Relaxed crystal structures

TlZr2O2 (I4/mmm), relaxed in r2SCAN:
{"group": "I4/mmm", "cell": {"a": 3.604, "c": 12.402}, "sites": [["Zr", "4e", 0, 0, 0.3457], ["Tl", "2a", 0, 0, 0], ["O", "4d", 0, 0.5, 0.25]]}

TlTi2O2 (I4/mmm), relaxed in r2SCAN:
{"group": "I4/mmm", "cell": {"a": 3.457, "c": 12.283}, "sites": [["Ti", "4e", 0, 0, 0.3316], ["Tl", "2a", 0, 0, 0], ["O", "4d", 0, 0.5, 0.25]]}

CdZr2O2 (I4/mmm), relaxed in r2SCAN:
{"group": "I4/mmm", "cell": {"a": 3.546, "c": 12.757}, "sites": [["Zr", "4e", 0, 0, 0.3441], ["Cd", "2a", 0, 0, 0], ["O", "4d", 0, 0.5, 0.25]]}

PbHf2O2 (I4/mmm), relaxed in r2SCAN:
{"group": "I4/mmm", "cell": {"a": 3.668, "c": 11.77}, "sites": [["Hf", "4e", 0, 0, 0.3473], ["Pb", "2a", 0, 0, 0], ["O", "4d", 0, 0.5, 0.25]]}

Zr2O2Te (I4/mmm), relaxed in r2SCAN:
{"group": "I4/mmm", "cell": {"a": 3.795, "c": 11}, "sites": [["Zr", "4e", 0, 0, 0.3516], ["Te", "2a", 0, 0, 0], ["O", "4d", 0, 0.5, 0.25]]}
